Relaxed surfaces of Mg4Rh3Zn (I4/mmm)

Miller indices refer to the conventional cell with roughly a = 4.5 Å, c = 12.4 Å. A slab's termination, or an adsorbate's site, needn't be the most stable one. Unless it was free, the lattice is the bulk crystal's, which may come from another functional.

A (112) slab with H added as an adsorbate (HMg32Rh24Zn8), relaxed in r2SCAN with the first 34 atoms held:
65
Lattice="6.8853 0 0 0 12.5609 0 0 0 25.5184" pbc="T T F"
Mg 1.777 4.664 6.072
Mg 1.777 10.944 6.072
Zn 1.825 1.571 6.258
Zn 1.825 7.851 6.258
Rh 6.822 0.038 6.987
Rh 6.822 6.318 6.987
Mg 4.723 1.599 7.116
Mg 4.723 7.88 7.116
Mg 4.792 4.662 7.159
Mg 4.792 10.943 7.159
Rh 2.796 3.144 7.915
Rh 2.796 9.424 7.915
Rh 2.781 6.252 7.957
Rh 2.781 12.533 7.957
Mg 0.695 1.679 8.758
Mg 0.683 4.625 8.753
Mg 0.695 7.959 8.758
Mg 0.683 10.906 8.753
Zn 5.462 0.023 9.262
Zn 5.462 6.304 9.262
Rh 5.387 3.122 9.42
Rh 5.387 9.403 9.42
Mg 3.317 1.57 10.053
Mg 3.317 4.71 10.053
Mg 3.317 7.851 10.053
Mg 3.317 10.991 10.053
Rh 1.269 0 10.768
Rh 1.32 3.14 10.794
Rh 1.269 6.28 10.768
Rh 1.32 9.421 10.794
Mg 6.157 1.57 11.509
Mg 6.157 4.71 11.509
Mg 6.157 7.851 11.509
Mg 6.157 10.991 11.509
Rh 4.031 0.021 12.059
Zn 3.978 3.112 12.147
Rh 4.03 6.299 12.06
Zn 3.978 9.391 12.155
Mg 1.889 1.505 12.896
Mg 1.893 4.767 12.879
Mg 1.877 7.793 12.911
Mg 1.891 11.033 12.886
Rh 6.755 3.152 13.573
Rh 6.729 6.277 13.592
Rh 6.736 9.435 13.584
Rh 6.736 12.558 13.581
Mg 4.7 1.515 14.243
Mg 4.677 4.766 14.171
Mg 4.683 7.781 14.245
Mg 4.663 11.086 14.17
Rh 2.621 3.132 14.951
Rh 2.618 9.413 14.975
Mg 0.518 1.609 15.627
Mg 0.605 4.7 15.659
Mg 0.468 7.901 15.671
Mg 0.594 10.995 15.654
Rh 5.244 9.548 16.123
Rh 5.286 3.189 16.214
Rh 5.386 6.169 16.195
Rh 5.397 12.525 16.278
Zn 3.379 4.804 16.666
Zn 3.365 11.12 16.669
Mg 3.396 1.513 16.901
H 5.623 1.589 16.913
Mg 3.477 7.786 16.919

A (112) slab with H added as an adsorbate (HMg32Rh24Zn8), relaxed in r2SCAN with the first 34 atoms held:
65
Lattice="6.8853 0 0 0 12.5609 0 0 0 25.5184" pbc="T T F"
Mg 3.453 1.487 6.099
Mg 3.453 7.767 6.099
Zn 3.421 4.816 6.332
Zn 3.421 11.096 6.332
Rh 5.428 6.218 6.777
Rh 5.428 12.499 6.777
Rh 5.27 3.191 6.872
Rh 5.27 9.472 6.872
Mg 0.521 1.611 7.372
Mg 0.616 4.699 7.365
Mg 0.521 7.891 7.372
Mg 0.616 10.979 7.365
Rh 2.641 3.128 8.044
Rh 2.641 9.409 8.044
Mg 4.695 1.487 8.749
Mg 4.695 7.767 8.749
Mg 4.692 4.789 8.794
Mg 4.692 11.07 8.794
Rh 6.773 0 9.429
Rh 6.773 6.28 9.429
Rh 6.722 3.14 9.456
Rh 6.722 9.421 9.456
Mg 1.885 1.57 10.17
Mg 1.885 4.71 10.17
Mg 1.885 7.851 10.17
Mg 1.885 10.991 10.17
Rh 4.021 0 10.84
Zn 4.021 3.14 10.84
Rh 4.021 6.28 10.84
Zn 4.021 9.421 10.84
Mg 6.157 1.57 11.509
Mg 6.157 4.71 11.509
Mg 6.157 7.851 11.509
Mg 6.157 10.991 11.509
Rh 1.346 3.146 12.184
Rh 1.284 6.282 12.239
Rh 1.345 9.418 12.183
Rh 1.25 0.001 12.26
Mg 3.317 1.535 12.976
Mg 3.335 4.723 12.97
Mg 3.324 7.831 12.98
Mg 3.327 11.015 12.964
Rh 5.383 3.108 13.597
Rh 5.384 9.413 13.601
Zn 5.526 0.024 13.707
Zn 5.468 6.303 13.77
Mg 0.7 4.63 14.245
Mg 0.708 7.953 14.24
Mg 0.689 1.729 14.259
Mg 0.676 10.856 14.255
Rh 2.675 12.527 15.033
Rh 2.821 3.126 15.104
Rh 2.807 6.251 15.069
Rh 2.813 9.44 15.106
Mg 4.729 1.524 15.905
Mg 4.819 4.635 15.858
Mg 4.744 7.902 15.904
Mg 4.791 11.011 15.857
Rh 6.831 6.318 16.024
Rh 6.882 0.03 16.075
Zn 1.832 7.856 16.747
Zn 1.862 1.577 16.778
Mg 1.783 4.654 16.93
Mg 1.788 10.929 16.961
H 5.654 0.021 17.164

A (001) slab with S added as an adsorbate (Mg16Rh12SZn4), relaxed in r2SCAN with the first 16 atoms held:
33
Lattice="6.2804 0 0 0 6.2804 0 0 0 24.999" pbc="T T F"
Zn 5.84 3.58 5.581
Zn 3.58 5.84 5.581
Rh 3.34 3.34 5.995
Rh 6.081 6.081 5.995
Mg 1.57 1.57 7.315
Mg 4.71 1.57 7.426
Mg 1.57 4.71 7.426
Mg 4.71 4.71 7.672
Rh 0 0 9.012
Rh 3.14 0 8.955
Rh 0 3.14 8.955
Rh 3.14 3.14 9.012
Mg 1.57 1.57 10.452
Mg 4.71 1.57 10.452
Mg 1.57 4.71 10.452
Mg 4.71 4.71 10.452
Rh 3.14 0 12.045
Zn 6.279 0.001 12.012
Zn 3.14 3.142 12.012
Rh 0.002 3.139 12.069
Mg 1.578 1.563 13.64
Mg 4.702 1.564 13.638
Mg 1.577 4.72 13.638
Mg 4.703 4.719 13.637
Rh 6.279 0.001 15.06
Rh 0.001 3.141 15.078
Rh 3.141 3.143 15.06
Rh 3.14 0.001 15.172
Mg 1.574 1.567 16.576
Mg 4.706 1.568 16.577
Mg 1.574 4.716 16.577
Mg 4.706 4.716 16.577
S 0 3.142 17.745

A (001) slab with S added as an adsorbate (Mg16Rh12SZn4), relaxed in r2SCAN with the first 16 atoms held:
33
Lattice="6.2804 0 0 0 6.2804 0 0 0 24.999" pbc="T T F"
Mg 1.57 1.57 5.954
Mg 4.71 1.57 5.954
Mg 1.57 4.71 5.954
Mg 4.71 4.71 5.956
Rh 3.14 0.001 7.346
Rh 0.001 3.14 7.346
Rh 0 0 7.377
Rh 3.14 3.14 7.377
Mg 1.57 1.57 8.856
Mg 4.71 1.57 8.856
Mg 1.57 4.71 8.856
Mg 4.71 4.71 8.856
Zn 0 0 10.452
Rh 3.14 0 10.452
Rh 0 3.14 10.452
Zn 3.14 3.14 10.452
Mg 1.594 1.546 12.046
Mg 4.703 4.717 12.036
Mg 4.691 1.558 12.071
Mg 1.582 4.729 12.071
Rh 0.017 3.123 13.44
Rh 0.001 0.018 13.518
Rh 3.123 3.139 13.518
Rh 3.154 6.266 13.559
Mg 4.768 4.653 14.898
Mg 1.551 1.59 14.986
Mg 4.738 1.643 15.097
Mg 1.497 4.682 15.097
Rh 6.243 0.021 16.598
Rh 3.119 3.178 16.598
Zn 3.482 5.939 16.826
S 1.894 1.247 17.424
Zn 5.255 4.166 17.489

A (001) slab with S added as an adsorbate (Mg16Rh12SZn4), relaxed in r2SCAN with the first 16 atoms held:
33
Lattice="6.2804 0 0 0 6.2804 0 0 0 24.999" pbc="T T F"
Mg 1.57 1.57 5.954
Mg 4.71 1.57 5.954
Mg 1.57 4.71 5.954
Mg 4.71 4.71 5.956
Rh 3.14 0.001 7.346
Rh 0.001 3.14 7.346
Rh 0 0 7.377
Rh 3.14 3.14 7.377
Mg 1.57 1.57 8.856
Mg 4.71 1.57 8.856
Mg 1.57 4.71 8.856
Mg 4.71 4.71 8.856
Zn 0 0 10.452
Rh 3.14 0 10.452
Rh 0 3.14 10.452
Zn 3.14 3.14 10.452
Mg 1.57 1.57 12.044
Mg 4.71 4.71 12.035
Mg 4.71 1.57 12.054
Mg 1.57 4.71 12.058
Rh 0.016 0.036 13.508
Rh 3.123 0.044 13.512
Rh 0.017 3.096 13.512
Rh 3.125 3.104 13.508
Mg 4.71 4.71 14.831
Mg 1.57 4.71 14.966
Mg 4.71 1.57 15.098
Mg 1.57 1.57 15.157
Rh 3.267 3.414 16.606
Rh 6.154 6.007 16.606
Zn 5.766 3.465 16.935
Zn 3.655 5.956 16.935
S 1.57 4.71 17.57

A (112) slab with S added as an adsorbate (Mg32Rh24SZn8), relaxed in r2SCAN with the first 34 atoms held:
65
Lattice="6.8853 0 0 0 12.5609 0 0 0 25.5184" pbc="T T F"
Mg 1.777 4.664 6.072
Mg 1.777 10.944 6.072
Zn 1.825 1.571 6.258
Zn 1.825 7.851 6.258
Rh 6.822 0.038 6.987
Rh 6.822 6.318 6.987
Mg 4.723 1.599 7.116
Mg 4.723 7.88 7.116
Mg 4.792 4.662 7.159
Mg 4.792 10.943 7.159
Rh 2.796 3.144 7.915
Rh 2.796 9.424 7.915
Rh 2.781 6.252 7.957
Rh 2.781 12.533 7.957
Mg 0.695 1.679 8.758
Mg 0.683 4.625 8.753
Mg 0.695 7.959 8.758
Mg 0.683 10.906 8.753
Zn 5.462 0.023 9.262
Zn 5.462 6.304 9.262
Rh 5.387 3.122 9.42
Rh 5.387 9.403 9.42
Mg 3.317 1.57 10.053
Mg 3.317 4.71 10.053
Mg 3.317 7.851 10.053
Mg 3.317 10.991 10.053
Rh 1.269 0 10.768
Rh 1.32 3.14 10.794
Rh 1.269 6.28 10.768
Rh 1.32 9.421 10.794
Mg 6.157 1.57 11.509
Mg 6.157 4.71 11.509
Mg 6.157 7.851 11.509
Mg 6.157 10.991 11.509
Rh 4.031 6.322 12.042
Rh 4.034 0.035 12.063
Zn 3.969 9.375 12.148
Zn 3.979 3.09 12.177
Mg 1.881 1.503 12.909
Mg 1.889 4.761 12.876
Mg 1.879 7.783 12.908
Mg 1.892 11.041 12.879
Rh 6.731 3.144 13.602
Rh 6.733 6.282 13.589
Rh 6.747 9.432 13.576
Rh 6.722 12.559 13.613
Mg 4.665 4.814 14.136
Mg 4.664 11.059 14.141
Mg 4.696 7.792 14.249
Mg 4.699 1.495 14.269
Rh 2.673 3.139 14.927
Rh 2.624 9.402 14.939
Mg 0.628 4.704 15.649
Mg 0.62 10.978 15.642
Mg 0.564 1.621 15.676
Mg 0.471 7.906 15.674
Rh 5.247 9.567 16.124
Rh 5.29 3.259 16.223
Rh 5.397 6.177 16.195
Rh 5.432 12.458 16.322
Zn 3.348 4.862 16.614
Zn 3.333 11.133 16.606
Mg 3.401 1.529 16.937
Mg 3.487 7.802 16.909
S 5.854 1.655 17.726

A (112) slab with S added as an adsorbate (Mg32Rh24SZn8), relaxed in r2SCAN with the first 34 atoms held:
65
Lattice="6.8853 0 0 0 12.5609 0 0 0 25.5184" pbc="T T F"
Mg 1.777 4.664 6.072
Mg 1.777 10.944 6.072
Zn 1.825 1.571 6.258
Zn 1.825 7.851 6.258
Rh 6.822 0.038 6.987
Rh 6.822 6.318 6.987
Mg 4.723 1.599 7.116
Mg 4.723 7.88 7.116
Mg 4.792 4.662 7.159
Mg 4.792 10.943 7.159
Rh 2.796 3.144 7.915
Rh 2.796 9.424 7.915
Rh 2.781 6.252 7.957
Rh 2.781 12.533 7.957
Mg 0.695 1.679 8.758
Mg 0.683 4.625 8.753
Mg 0.695 7.959 8.758
Mg 0.683 10.906 8.753
Zn 5.462 0.023 9.262
Zn 5.462 6.304 9.262
Rh 5.387 3.122 9.42
Rh 5.387 9.403 9.42
Mg 3.317 1.57 10.053
Mg 3.317 4.71 10.053
Mg 3.317 7.851 10.053
Mg 3.317 10.991 10.053
Rh 1.269 0 10.768
Rh 1.32 3.14 10.794
Rh 1.269 6.28 10.768
Rh 1.32 9.421 10.794
Mg 6.157 1.57 11.509
Mg 6.157 4.71 11.509
Mg 6.157 7.851 11.509
Mg 6.157 10.991 11.509
Rh 4.03 0.017 12.056
Rh 4.04 6.305 12.064
Zn 3.967 3.103 12.172
Zn 3.978 9.401 12.17
Mg 1.882 1.496 12.901
Mg 1.891 4.774 12.866
Mg 1.882 7.79 12.895
Mg 1.886 11.039 12.886
Rh 6.713 0 13.572
Rh 6.774 3.131 13.603
Rh 6.737 6.285 13.59
Rh 6.747 9.438 13.585
Mg 4.706 4.788 14.17
Mg 4.709 7.781 14.25
Mg 4.656 11.096 14.199
Mg 4.7 1.481 14.266
Rh 2.679 3.175 14.874
Rh 2.667 9.381 14.915
Mg 0.587 1.58 15.699
Mg 0.636 4.706 15.65
Mg 0.489 7.917 15.658
Mg 0.642 10.976 15.664
Rh 5.288 3.195 16.115
Rh 5.206 9.549 16.139
Rh 5.423 6.198 16.207
Rh 5.453 12.476 16.249
Zn 3.431 4.795 16.658
Zn 3.335 11.113 16.691
Mg 3.423 1.53 16.892
Mg 3.479 7.781 16.92
S 1.59 12.538 17.45
